Relaxed structures from a DFT study of Te on Si's site at the stacking fault (4,1) on (0001) in SiC (P63mc); 4H polytype

They can include metastable forms, forms that only their symmetry keeps from distorting, and reference structures, such as a clean host or a free molecule. Many lattices were held, and may come from another functional. Learned potentials proposed many of the starting structures, and made any amorphous part.

A periodic cell with the fault and a point defect at one site (108 C, 107 Si and 1 Te atoms), relaxed in r2SCAN:
216
Lattice="9.2277 -5.3276 0 0 10.6552 0 0 0 22.6585" pbc="T T T"
Si 7.696 -2.666 0.012
Si 0.008 -0.003 0.012
Si 3.085 -0.006 0.015
Si 6.161 -0.004 0.012
Si 1.545 2.661 0.013
Si 4.625 2.661 0.015
Si 7.702 2.663 0.015
Si 0.006 5.325 0.012
Si 3.084 5.325 0.012
Si 6.163 5.326 0.013
Si 1.547 7.984 0.013
Si 4.622 7.984 0.015
C 7.693 -2.664 1.901
C 0.005 -0.001 1.901
C 3.081 -0.002 1.903
C 6.157 -0.002 1.901
C 1.542 2.662 1.901
C 4.62 2.662 1.903
C 7.697 2.664 1.903
C 0.003 5.327 1.901
C 3.08 5.326 1.901
C 6.158 5.327 1.902
C 1.543 7.988 1.902
C 4.619 7.987 1.903
Si 6.156 -3.553 2.525
Si 1.542 -0.89 2.523
Si 4.619 -0.89 2.523
Si 7.693 -0.889 2.524
Si 0.004 1.775 2.523
Si 3.08 1.774 2.524
Si 6.158 1.774 2.523
Si 1.541 4.439 2.523
Si 4.618 4.439 2.523
Si 7.695 4.439 2.525
Si 0.005 7.102 2.525
Si 3.08 7.101 2.525
C 6.153 -3.551 4.407
C 1.538 -0.887 4.406
C 4.616 -0.888 4.406
C 7.691 -0.888 4.407
C 0.001 1.777 4.406
C 3.077 1.776 4.406
C 6.154 1.775 4.406
C 1.539 4.44 4.406
C 4.615 4.441 4.405
C 7.691 4.44 4.407
C 0.001 7.103 4.407
C 3.077 7.104 4.407
Si 7.69 -4.439 5.037
Si 3.077 -1.774 5.034
Si 6.153 -1.775 5.037
Si 1.538 0.889 5.035
Si 4.615 0.889 5.035
Si 7.691 0.888 5.037
Si 0 3.553 5.036
Si 3.076 3.553 5.035
Si 6.151 3.552 5.034
Si 1.538 6.217 5.037
Si 4.615 6.217 5.036
Si 0 8.879 5.036
C 7.687 -4.438 6.926
C 3.074 -1.77 6.921
C 6.151 -1.774 6.927
C 9.224 -1.773 6.925
C 1.534 0.891 6.924
C 4.612 0.89 6.924
C 7.689 0.89 6.927
C 3.072 3.555 6.924
C 6.146 3.552 6.921
C 9.224 3.554 6.925
C 1.536 6.219 6.926
C 4.612 6.219 6.925
Si 9.224 -3.548 7.547
Si 1.534 -0.885 7.546
Si 4.613 -0.885 7.546
Si 3.072 1.779 7.546
Si 6.15 1.777 7.547
Si 1.534 4.443 7.548
Si 4.61 4.443 7.546
Si 7.682 4.439 7.543
Si 3.074 7.113 7.543
Si 6.149 -3.55 7.551
Si 7.687 -0.885 7.553
Si 9.225 1.779 7.551
C 6.146 -3.548 9.437
C 9.22 -3.547 9.431
C 1.529 -0.881 9.43
C 4.611 -0.884 9.43
C 7.684 -0.884 9.44
C 3.071 1.78 9.43
C 6.148 1.778 9.43
C 9.223 1.781 9.437
C 1.531 4.446 9.431
C 4.604 4.446 9.43
C 7.672 4.437 9.422
C 3.071 7.122 9.422
Si 3.074 0.002 10.048
Si 4.612 2.666 10.048
Si 9.203 5.327 10.037
Si 3.065 5.351 10.038
Si 4.609 -2.656 10.06
Si 7.683 -2.661 10.064
Si 6.145 0.005 10.062
Si 9.223 0.007 10.064
Si 1.532 2.669 10.052
Si 7.682 2.666 10.06
Si 6.142 5.331 10.06
Si 1.531 8 10.06
C 4.609 -2.652 11.949
C 3.071 -0.001 11.933
C 1.538 2.665 11.949
C 4.614 2.67 11.933
C 7.678 2.664 11.949
C 6.136 5.332 11.95
C 9.183 5.32 11.907
C 3.061 5.372 11.907
C 1.528 8.005 11.95
C 7.681 -2.659 11.951
C 6.14 0.008 11.953
C 9.22 0.007 11.951
Si 1.503 0.848 12.49
Si 3.094 3.604 12.491
Si 3.067 -1.77 12.577
Si 6.146 -1.766 12.58
Si 9.219 -1.769 12.571
Si 4.596 0.9 12.562
Si 7.679 0.89 12.58
Si 6.143 3.558 12.576
Si 9.212 3.555 12.572
Si 1.527 6.231 12.571
Si 4.605 6.23 12.572
Si 7.673 6.22 12.571
C 1.362 0.686 14.315
C 3.164 3.807 14.316
C 6.149 -1.758 14.471
C 9.226 -1.773 14.451
C 4.616 0.888 14.464
C 7.674 0.884 14.471
C 9.193 3.516 14.468
C 6.159 3.555 14.471
C 1.525 6.234 14.467
C 7.668 6.219 14.466
C 4.629 6.265 14.468
C 3.078 8.874 14.471
Si 9.219 -3.553 15.093
Si 6.155 -3.527 15.098
Si 4.606 -0.888 15.112
Si 7.689 -0.886 15.091
Si 6.149 1.785 15.112
Si 9.209 1.763 15.099
Si 7.689 4.441 15.101
Si 1.536 4.45 15.093
Si 4.674 4.51 15.082
Si 3.076 7.105 15.1
Si 1.508 9.682 15.082
Te 2.781 1.947 15.192
C 6.166 -3.555 16.996
C 4.627 -0.894 17.009
C 7.706 -0.896 16.993
C 0.021 1.756 16.997
C 6.165 1.77 17.009
C 1.566 4.434 16.997
C 4.627 4.437 16.991
C 7.699 4.433 16.999
C 0.011 7.095 16.996
C 3.087 7.101 16.999
C 1.548 9.76 16.991
C 3.135 1.744 17.255
Si 3.087 -1.782 17.634
Si 6.17 -1.785 17.63
Si 7.709 0.88 17.63
Si 0.02 3.541 17.621
Si 6.164 3.547 17.635
Si 1.551 6.213 17.63
Si 4.627 6.216 17.629
Si 7.699 6.207 17.63
Si 0.007 8.87 17.629
Si 1.527 0.855 17.698
Si 4.68 0.852 17.701
Si 3.1 3.58 17.699
C 7.7 -4.446 19.526
C 3.088 -1.779 19.53
C 6.167 -1.785 19.525
C 7.706 0.881 19.525
C 0.017 3.544 19.521
C 6.162 3.545 19.53
C 1.55 6.212 19.526
C 4.626 6.212 19.524
C 0.011 8.873 19.524
C 1.541 0.872 19.566
C 4.652 0.868 19.576
C 3.092 3.56 19.566
Si 7.704 -0.895 20.148
Si 6.164 -3.558 20.151
Si 4.633 -0.904 20.17
Si 0.003 1.772 20.162
Si 3.096 1.766 20.164
Si 6.177 1.77 20.17
Si 1.545 4.441 20.163
Si 4.633 4.442 20.167
Si 7.701 4.434 20.151
Si 0.013 7.098 20.151
Si 3.087 7.099 20.152
Si 1.547 9.751 20.167
C 6.161 -3.556 22.037
C 4.623 -0.899 22.049
C 7.698 -0.892 22.035
C 0.006 1.774 22.043
C 3.087 1.771 22.046
C 6.167 1.775 22.049
C 1.543 4.438 22.043
C 4.627 4.439 22.046
C 7.7 4.436 22.037
C 0.009 7.1 22.037
C 3.085 7.099 22.037
C 1.547 9.759 22.046

A periodic cell with the fault and a point defect at one site (108 C, 107 Si and 1 Te atoms), relaxed in r2SCAN:
216
Lattice="9.2277 -5.3276 0 0 10.6552 0 0 0 22.6585" pbc="T T T"
Si 9.227 -5.327 0.005
Si 4.613 -2.663 0.006
Si 7.69 -2.664 0.006
Si 3.075 0.001 0.003
Si 6.151 0 0.005
Si 1.538 2.664 0.003
Si 4.612 2.664 0.003
Si 7.688 2.663 0.005
Si 0 5.327 0.006
Si 3.075 5.328 0.005
Si 6.15 5.327 0.006
Si 1.537 7.992 0.006
C 4.613 -2.663 1.896
C 7.689 -2.664 1.896
C -0.001 0 1.896
C 3.075 0 1.895
C 6.151 0 1.896
C 1.538 2.664 1.895
C 4.613 2.664 1.894
C 7.689 2.663 1.896
C 0 5.327 1.896
C 3.075 5.328 1.896
C 6.151 5.327 1.896
C 1.537 7.992 1.896
Si 6.151 -3.552 2.52
Si 1.537 -0.887 2.52
Si 4.613 -0.887 2.52
Si 7.689 -0.888 2.521
Si 0 1.775 2.52
Si 3.075 1.776 2.52
Si 6.151 1.776 2.521
Si 1.538 4.439 2.52
Si 4.613 4.439 2.52
Si 7.689 4.439 2.521
Si -0.001 7.104 2.521
Si 3.075 7.104 2.521
C 6.151 -3.552 4.405
C 1.537 -0.887 4.405
C 4.614 -0.888 4.405
C 7.69 -0.888 4.405
C 0 1.775 4.405
C 3.075 1.776 4.405
C 6.151 1.776 4.405
C 1.538 4.44 4.405
C 4.613 4.44 4.405
C 7.689 4.439 4.405
C 0 7.103 4.405
C 3.075 7.104 4.405
Si 7.689 -4.44 5.037
Si 3.076 -1.775 5.036
Si 6.151 -1.776 5.037
Si 1.538 0.888 5.038
Si 4.613 0.888 5.037
Si 7.689 0.888 5.037
Si 0 3.551 5.036
Si 3.075 3.551 5.038
Si 6.151 3.551 5.036
Si 1.537 6.216 5.037
Si 4.613 6.216 5.037
Si -0.001 8.879 5.037
C 7.689 -4.44 6.928
C 3.076 -1.774 6.926
C 6.152 -1.776 6.928
C 1.539 0.889 6.929
C 4.612 0.888 6.929
C 7.69 0.888 6.928
C 0.001 3.551 6.926
C 3.076 3.55 6.929
C 6.15 3.551 6.926
C 1.538 6.216 6.928
C 4.614 6.216 6.928
C -0.001 8.879 6.928
Si 6.152 -3.552 7.554
Si 1.537 -0.887 7.552
Si 4.614 -0.887 7.552
Si 7.692 -0.89 7.551
Si 0 1.775 7.552
Si 3.076 1.776 7.558
Si 6.151 1.775 7.552
Si 1.539 4.44 7.552
Si 4.613 4.44 7.552
Si 7.687 4.438 7.551
Si 0 7.104 7.554
Si 3.076 7.106 7.55
C 6.152 -3.552 9.441
C 1.535 -0.887 9.437
C 4.616 -0.887 9.437
C 7.695 -0.891 9.434
C -0.001 1.773 9.438
C 3.075 1.776 9.449
C 6.151 1.773 9.437
C 1.54 4.442 9.438
C 4.611 4.441 9.438
C 7.684 4.436 9.434
C 0 7.104 9.441
C 3.075 7.111 9.434
Si 4.613 -2.66 10.065
Si 7.693 -2.665 10.066
Si 3.075 -0.007 10.067
Si 6.159 -0.004 10.057
Si 1.532 2.667 10.067
Si 4.619 2.667 10.067
Si 7.686 2.662 10.065
Si 0.002 5.325 10.065
Si 3.076 5.337 10.057
Si 6.149 5.326 10.065
Si 9.219 5.323 10.057
Si 1.538 7.995 10.066
C 6.166 -0.009 11.937
C 3.075 5.346 11.937
C 9.212 5.319 11.937
C 4.615 -2.66 11.954
C 7.691 -2.667 11.955
C 3.075 -0.015 11.959
C 1.524 2.672 11.959
C 4.626 2.672 11.959
C 7.687 2.66 11.954
C 0.004 5.328 11.954
C 6.147 5.328 11.954
C 1.535 7.995 11.955
Si 6.157 -1.781 12.574
Si 9.222 -1.772 12.577
Si 1.527 0.882 12.555
Si 4.623 0.882 12.555
Si 7.697 0.885 12.574
Si 9.22 3.547 12.574
Si 3.075 3.564 12.556
Si 6.156 3.555 12.577
Si 1.536 6.224 12.575
Si 4.615 6.225 12.574
Si 7.681 6.213 12.574
Si 3.075 8.874 12.577
C 3.075 -1.766 14.477
C 6.18 -1.804 14.465
C 1.291 0.746 14.458
C 4.86 0.744 14.458
C 7.727 0.877 14.465
C 0.007 3.547 14.477
C 6.142 3.547 14.477
C 9.198 3.525 14.465
C 3.073 3.839 14.458
C 7.651 6.204 14.465
C 1.527 6.255 14.465
C 4.622 6.255 14.465
Te 3.075 1.777 14.747
Si 6.151 -3.552 15.095
Si 9.144 -3.556 15.123
Si 4.658 -0.958 15.123
Si 7.691 -0.889 15.101
Si 6.234 1.771 15.124
Si 7.686 4.438 15.101
Si 1.498 4.514 15.124
Si 4.65 4.514 15.124
Si -0.001 7.104 15.095
Si 3.074 7.107 15.101
Si 1.493 9.698 15.124
C 6.151 -3.551 16.996
C 9.215 -3.548 17.004
C 4.615 -0.899 17.004
C 7.687 -0.887 16.997
C 3.075 1.776 17.013
C 6.162 1.78 17.004
C 9.226 1.776 16.996
C 1.528 4.448 17.004
C 4.621 4.448 17.005
C 7.69 4.441 16.998
C 3.074 7.101 16.998
C 1.535 9.756 17.004
Si 6.156 -1.78 17.634
Si 9.221 -1.773 17.634
Si 1.527 0.882 17.619
Si 4.623 0.882 17.619
Si 7.695 0.886 17.634
Si 9.221 3.548 17.634
Si 3.074 3.564 17.62
Si 6.156 3.555 17.634
Si 1.535 6.222 17.634
Si 4.614 6.223 17.634
Si 7.682 6.214 17.634
Si 3.075 8.873 17.635
C 6.153 -1.777 19.524
C 9.226 -1.775 19.524
C 1.536 0.887 19.514
C 4.615 0.887 19.514
C 7.691 0.887 19.524
C 3.075 3.554 19.514
C 6.151 3.552 19.524
C 9.225 3.551 19.524
C 1.537 6.218 19.524
C 4.613 6.218 19.524
C 7.687 6.215 19.524
C 3.075 8.879 19.524
Si 6.151 -3.551 20.15
Si 9.226 -3.552 20.146
Si 4.614 -0.888 20.146
Si 3.075 1.776 20.138
Si 6.152 1.776 20.146
Si 1.537 4.441 20.146
Si 4.613 4.441 20.146
Si 1.536 9.767 20.146
Si 7.689 -0.888 20.15
Si 9.227 1.776 20.15
Si 7.688 4.44 20.15
Si 3.075 7.104 20.15
C 6.151 -3.552 22.033
C 1.537 -0.887 22.03
C 4.613 -0.887 22.031
C 7.689 -0.888 22.033
C 0 1.776 22.03
C 3.075 1.776 22.026
C 6.15 1.775 22.03
C 9.227 1.776 22.033
C 1.538 4.44 22.031
C 4.612 4.44 22.03
C 7.689 4.44 22.034
C 3.075 7.104 22.034

A periodic cell with the fault and a point defect at one site (108 C, 107 Si and 1 Te atoms), relaxed in r2SCAN:
216
Lattice="9.2277 -5.3276 0 0 10.6552 0 0 0 22.6585" pbc="T T T"
C 7.688 -2.662 1.883
C 0 0 1.884
C 3.076 0 1.888
C 6.152 0 1.884
C 9.225 0.002 1.882
C 1.538 2.664 1.888
C 4.614 2.664 1.888
C 7.693 2.666 1.882
C 3.076 5.328 1.884
C 6.155 5.329 1.882
C 1.539 7.989 1.883
C 4.614 7.988 1.882
Si 6.153 -3.551 2.504
Si 9.222 -3.55 2.497
Si 4.616 -0.894 2.495
Si 7.69 -0.887 2.504
Si 3.076 1.776 2.501
Si 6.159 1.778 2.495
Si 1.534 4.445 2.495
Si 4.619 4.445 2.495
Si 7.691 4.441 2.504
Si 0.001 7.104 2.504
Si 3.077 7.103 2.504
Si 1.537 9.762 2.497
C 6.155 -3.55 4.393
C 9.221 -3.548 4.388
C 4.619 -0.897 4.384
C 7.693 -0.887 4.396
C 3.079 1.778 4.42
C 6.166 1.78 4.384
C 1.532 4.449 4.384
C 4.625 4.45 4.384
C 7.692 4.441 4.395
C 0.003 7.105 4.393
C 3.079 7.106 4.396
C 1.537 9.76 4.388
Si 3.079 -1.776 5.026
Si 6.161 -1.778 5.029
Si 1.515 0.875 4.978
Si 4.646 0.873 4.971
Si 7.701 0.887 5.029
Si 9.225 3.549 5.029
Si 0.001 3.555 5.026
Si 3.079 3.588 4.971
Si 6.158 3.555 5.025
Si 1.54 6.225 5.029
Si 4.619 6.226 5.029
Si 7.686 6.215 5.029
C 3.083 -1.768 6.921
C 6.173 -1.781 6.922
C 1.423 0.821 6.885
C 4.752 0.817 6.869
C 7.715 0.886 6.922
C 9.221 3.546 6.923
C 0.01 3.554 6.921
C 6.157 3.555 6.92
C 3.084 3.709 6.868
C 1.544 6.237 6.922
C 4.625 6.239 6.922
C 7.681 6.213 6.923
Si 6.159 -3.547 7.568
Si 9.171 -3.532 7.578
Si 4.639 -0.947 7.575
Si 7.697 -0.885 7.567
Te 3.094 1.788 7.601
Si 6.221 1.796 7.575
Si 7.695 4.443 7.567
Si 1.499 4.491 7.575
Si 4.666 4.49 7.575
Si 0.007 7.107 7.568
Si 3.082 7.108 7.567
Si 1.527 9.708 7.578
C 6.155 -3.549 9.443
C 1.539 -0.889 9.448
C 4.618 -0.886 9.447
C 7.694 -0.886 9.443
C 0 1.776 9.448
C 6.157 1.776 9.445
C 1.542 4.442 9.447
C 4.617 4.443 9.445
C 7.692 4.441 9.444
C 0.004 7.105 9.443
C 3.08 7.106 9.443
C 3.072 1.773 9.636
Si 7.682 -2.659 10.083
Si 3.074 -0.058 10.131
Si 6.16 0 10.086
Si 9.222 0.008 10.084
Si 1.488 2.69 10.131
Si 4.664 2.692 10.124
Si 7.701 2.666 10.084
Si 3.08 5.335 10.086
Si 6.159 5.336 10.084
Si 9.226 5.327 10.087
Si 1.538 7.982 10.083
Si 4.618 7.982 10.084
C 7.687 -2.663 11.963
C 3.074 -0.013 11.989
C 6.15 -0.001 11.962
C 9.225 0 11.963
C 1.527 2.669 11.988
C 4.619 2.667 11.985
C 7.689 2.665 11.962
C 3.075 5.326 11.962
C 6.152 5.326 11.962
C 9.226 5.327 11.963
C 1.537 7.988 11.963
C 4.612 7.989 11.963
Si 6.147 -1.776 12.588
Si 9.215 -1.77 12.602
Si 1.53 0.883 12.595
Si 4.617 0.881 12.596
Si 7.686 0.888 12.585
Si 3.072 3.557 12.596
Si 6.16 3.556 12.599
Si 9.226 3.551 12.587
Si 1.535 6.211 12.587
Si 4.612 6.212 12.585
Si 7.689 6.214 12.587
Si 3.075 8.865 12.602
C 6.147 -1.778 14.474
C 9.219 -1.776 14.482
C 1.533 0.885 14.478
C 4.61 0.885 14.478
C 7.685 0.886 14.473
C 3.072 3.55 14.479
C 9.225 3.549 14.474
C 6.15 3.551 14.48
C 1.533 6.212 14.474
C 4.61 6.212 14.473
C 7.686 6.214 14.474
C 3.072 8.872 14.482
Si 9.222 -3.553 15.101
Si 4.609 -0.892 15.1
Si 7.683 -0.889 15.102
Si 3.072 1.773 15.102
Si 6.148 1.774 15.101
Si 9.224 1.773 15.099
Si 1.532 4.438 15.1
Si 4.611 4.437 15.101
Si 7.688 4.438 15.099
Si 3.072 7.098 15.102
Si 6.148 7.101 15.099
Si 1.534 9.763 15.101
C 9.223 -3.554 16.996
C 4.609 -0.891 16.996
C 7.684 -0.889 16.997
C 3.072 1.773 16.996
C 6.148 1.774 16.996
C 9.223 1.773 16.995
C 1.533 4.437 16.996
C 4.61 4.437 16.996
C 7.687 4.438 16.995
C 3.072 7.099 16.997
C 6.147 7.101 16.995
C 1.534 9.765 16.996
Si 6.147 -1.778 17.619
Si 9.223 -1.778 17.618
Si 1.534 0.885 17.619
Si 4.61 0.885 17.619
Si 7.685 0.886 17.619
Si 3.072 3.549 17.619
Si 6.148 3.55 17.618
Si 9.224 3.549 17.618
Si 1.534 6.213 17.619
Si 4.61 6.213 17.619
Si 7.686 6.214 17.618
Si 3.072 8.876 17.618
C 6.149 -1.777 19.514
C 9.225 -1.777 19.514
C 1.536 0.887 19.515
C 4.612 0.887 19.515
C 7.687 0.887 19.515
C 3.074 3.55 19.515
C 6.15 3.551 19.514
C 9.226 3.55 19.514
C 1.535 6.214 19.514
C 4.612 6.214 19.515
C 7.688 6.214 19.514
C 3.073 8.878 19.514
Si 9.226 -3.553 20.132
Si 4.612 -0.889 20.132
Si 7.688 -0.889 20.131
Si 3.074 1.775 20.132
Si 6.15 1.775 20.132
Si 9.226 1.775 20.131
Si 1.536 4.438 20.132
Si 4.612 4.438 20.132
Si 7.688 4.439 20.131
Si 3.074 7.102 20.131
Si 6.15 7.102 20.131
Si 1.536 9.766 20.132
C 6.151 -3.552 22.021
C 1.538 -0.888 22.023
C 4.613 -0.888 22.023
C 7.689 -0.888 22.021
C -0.001 1.776 22.023
C 3.075 1.776 22.024
C 6.151 1.776 22.023
C 1.537 4.439 22.023
C 4.614 4.439 22.023
C 7.69 4.44 22.021
C 0 7.103 22.021
C 3.075 7.103 22.021
Si 7.688 -2.663 22.645
Si -0.001 0 22.646
Si 3.075 0 22.647
Si 6.152 0 22.646
Si 9.226 0.001 22.645
Si 1.538 2.663 22.647
Si 4.613 2.663 22.647
Si 7.691 2.665 22.645
Si 3.075 5.328 22.646
Si 6.153 5.328 22.645
Si 1.538 7.99 22.645
Si 4.613 7.989 22.645

A periodic cell with the fault and a point defect at one site (108 C, 107 Si and 1 Te atoms), relaxed in r2SCAN:
216
Lattice="9.2277 -5.3276 0 0 10.6552 0 0 0 22.6585" pbc="T T T"
C 7.696 -2.661 1.888
C 0.006 0.003 1.888
C 3.08 0.002 1.885
C 6.154 0 1.88
C 9.222 0.009 1.875
C 1.542 2.666 1.885
C 4.62 2.667 1.882
C 7.698 2.67 1.879
C 3.078 5.33 1.88
C 6.161 5.331 1.879
C 1.544 7.995 1.888
C 4.619 7.982 1.875
Si 6.159 -3.552 2.507
Si 1.543 -0.884 2.511
Si 4.618 -0.901 2.487
Si 7.692 -0.883 2.507
Si 0.006 1.779 2.511
Si 3.083 1.78 2.505
Si 6.164 1.781 2.494
Si 1.529 4.45 2.487
Si 4.624 4.448 2.494
Si 7.696 4.443 2.507
Si 0.004 7.11 2.507
Si 3.081 7.103 2.507
C 6.165 -3.551 4.394
C 1.546 -0.879 4.402
C 4.62 -0.912 4.359
C 7.694 -0.881 4.397
C 0.011 1.78 4.402
C 3.098 1.789 4.408
C 6.173 1.783 4.374
C 7.698 4.445 4.394
C 1.52 4.458 4.36
C 4.63 4.456 4.374
C 0.007 7.115 4.394
C 3.083 7.105 4.397
Si 7.7 -4.439 5.031
Si 3.084 -1.775 5.022
Si 6.162 -1.779 5.025
Si 1.554 0.898 5.025
Si 4.657 0.856 4.957
Si 7.704 0.895 5.03
Si 0.004 3.559 5.022
Si 3.069 3.606 4.957
Si 6.158 3.556 5.016
Si 1.54 6.227 5.025
Si 4.626 6.225 5.03
Si 0.006 8.889 5.031
C 4.809 0.715 6.797
C 3.023 3.808 6.797
C 7.711 -4.444 6.927
C 3.086 -1.776 6.921
C 6.187 -1.804 6.924
C 1.543 0.892 6.93
C 7.725 0.897 6.925
C 0.004 3.562 6.921
C 6.153 3.554 6.908
C 4.639 6.243 6.925
C 1.531 6.261 6.924
C 0.007 8.9 6.927
Si 4.648 -0.962 7.548
Si 1.49 4.508 7.548
Si 6.178 -3.558 7.558
Si 1.554 -0.893 7.567
Si 7.696 -0.882 7.553
Si 0.003 1.794 7.567
Si 6.189 1.78 7.557
Si 7.693 4.442 7.553
Si 4.635 4.471 7.556
Si 0.007 7.13 7.558
Si 3.084 7.107 7.553
Te 3.342 1.93 7.685
C 4.602 -0.891 9.444
C 7.682 -0.893 9.442
C 6.144 1.759 9.448
C 9.219 1.774 9.446
C 1.528 4.432 9.444
C 4.595 4.443 9.448
C 7.677 4.433 9.443
C 3.067 7.101 9.442
C 6.145 7.098 9.445
C 9.206 -3.554 9.452
C 1.525 9.751 9.451
C 2.981 1.722 9.736
Si 7.672 -2.664 10.075
Si 3.045 -0.065 10.149
Si 6.148 -0.007 10.078
Si 9.212 0.001 10.077
Si 1.465 2.671 10.149
Si 4.616 2.666 10.088
Si 7.68 2.655 10.078
Si 3.067 5.329 10.078
Si 6.139 5.325 10.079
Si 9.217 5.323 10.076
Si 1.528 7.978 10.075
Si 4.606 7.979 10.077
C 7.68 -2.664 11.966
C 3.074 -0.032 12.013
C 6.143 -0.005 11.964
C 9.216 -0.001 11.964
C 1.509 2.679 12.013
C 4.613 2.664 11.983
C 7.682 2.664 11.964
C 3.067 5.323 11.964
C 6.147 5.322 11.964
C 9.223 5.326 11.962
C 1.532 7.984 11.966
C 4.607 7.982 11.964
Si 6.14 -1.779 12.591
Si 9.207 -1.767 12.614
Si 1.531 0.885 12.599
Si 4.61 0.881 12.601
Si 7.679 0.888 12.586
Si 6.148 3.55 12.598
Si 9.221 3.548 12.589
Si 3.067 3.552 12.601
Si 1.529 6.208 12.591
Si 4.608 6.207 12.586
Si 7.683 6.212 12.589
Si 3.073 8.857 12.614
C 6.144 -1.779 14.478
C 9.212 -1.774 14.492
C 1.531 0.884 14.484
C 4.61 0.884 14.485
C 7.682 0.886 14.476
C 3.07 3.55 14.485
C 9.224 3.549 14.476
C 6.15 3.55 14.483
C 1.531 6.21 14.477
C 4.609 6.21 14.476
C 7.685 6.213 14.476
C 3.07 8.865 14.492
Si 9.221 -3.554 15.11
Si 4.607 -0.893 15.109
Si 7.678 -0.888 15.112
Si 3.071 1.773 15.109
Si 6.147 1.774 15.109
Si 9.222 1.773 15.105
Si 1.53 4.436 15.109
Si 4.61 4.435 15.109
Si 7.687 4.438 15.106
Si 3.07 7.093 15.112
Si 6.146 7.1 15.105
Si 1.533 9.762 15.11
C 9.224 -3.554 16.999
C 4.61 -0.891 17
C 7.683 -0.889 17.001
C 3.073 1.773 17
C 6.149 1.774 16.999
C 9.224 1.773 16.997
C 1.534 4.437 16.999
C 4.612 4.437 16.999
C 7.688 4.438 16.997
C 3.073 7.097 17.001
C 6.149 7.101 16.997
C 1.535 9.764 16.999
Si 6.148 -1.779 17.626
Si 9.223 -1.778 17.625
Si 1.535 0.885 17.625
Si 4.611 0.885 17.625
Si 7.686 0.887 17.626
Si 3.073 3.549 17.625
Si 6.15 3.55 17.624
Si 9.225 3.549 17.624
Si 1.534 6.212 17.625
Si 4.612 6.212 17.626
Si 7.687 6.213 17.624
Si 3.073 8.875 17.625
C 6.15 -1.778 19.515
C 9.227 -1.778 19.516
C 1.537 0.886 19.517
C 4.614 0.886 19.516
C 7.69 0.887 19.516
C 3.075 3.55 19.516
C 6.152 3.551 19.515
C 1.537 6.214 19.515
C 4.614 6.214 19.517
C 7.69 6.214 19.515
C 0 8.878 19.515
C 3.075 8.878 19.516
Si 6.153 -3.553 20.136
Si 4.613 -0.89 20.137
Si 7.689 -0.89 20.136
Si 0 1.775 20.138
Si 3.076 1.775 20.137
Si 6.152 1.775 20.137
Si 1.537 4.438 20.137
Si 4.614 4.438 20.137
Si 7.69 4.439 20.136
Si 0 7.103 20.136
Si 3.075 7.102 20.136
Si 1.538 9.766 20.138
C 6.156 -3.551 22.02
C 1.539 -0.888 22.024
C 4.614 -0.889 22.023
C 7.691 -0.889 22.02
C 0.002 1.776 22.024
C 3.078 1.776 22.022
C 6.154 1.776 22.022
C 1.538 4.44 22.023
C 4.616 4.44 22.022
C 7.693 4.441 22.021
C 0.003 7.106 22.02
C 3.076 7.104 22.02
Si 6.154 -0.001 22.648
Si 9.226 0.003 22.646
Si 4.616 2.664 22.649
Si 7.694 2.666 22.648
Si 3.077 5.329 22.648
Si 6.156 5.329 22.648
Si 4.616 7.987 22.646
Si 7.692 -2.663 22.652
Si 0.002 0.001 22.653
Si 3.077 0.001 22.651
Si 1.54 2.663 22.651
Si 1.541 7.992 22.652
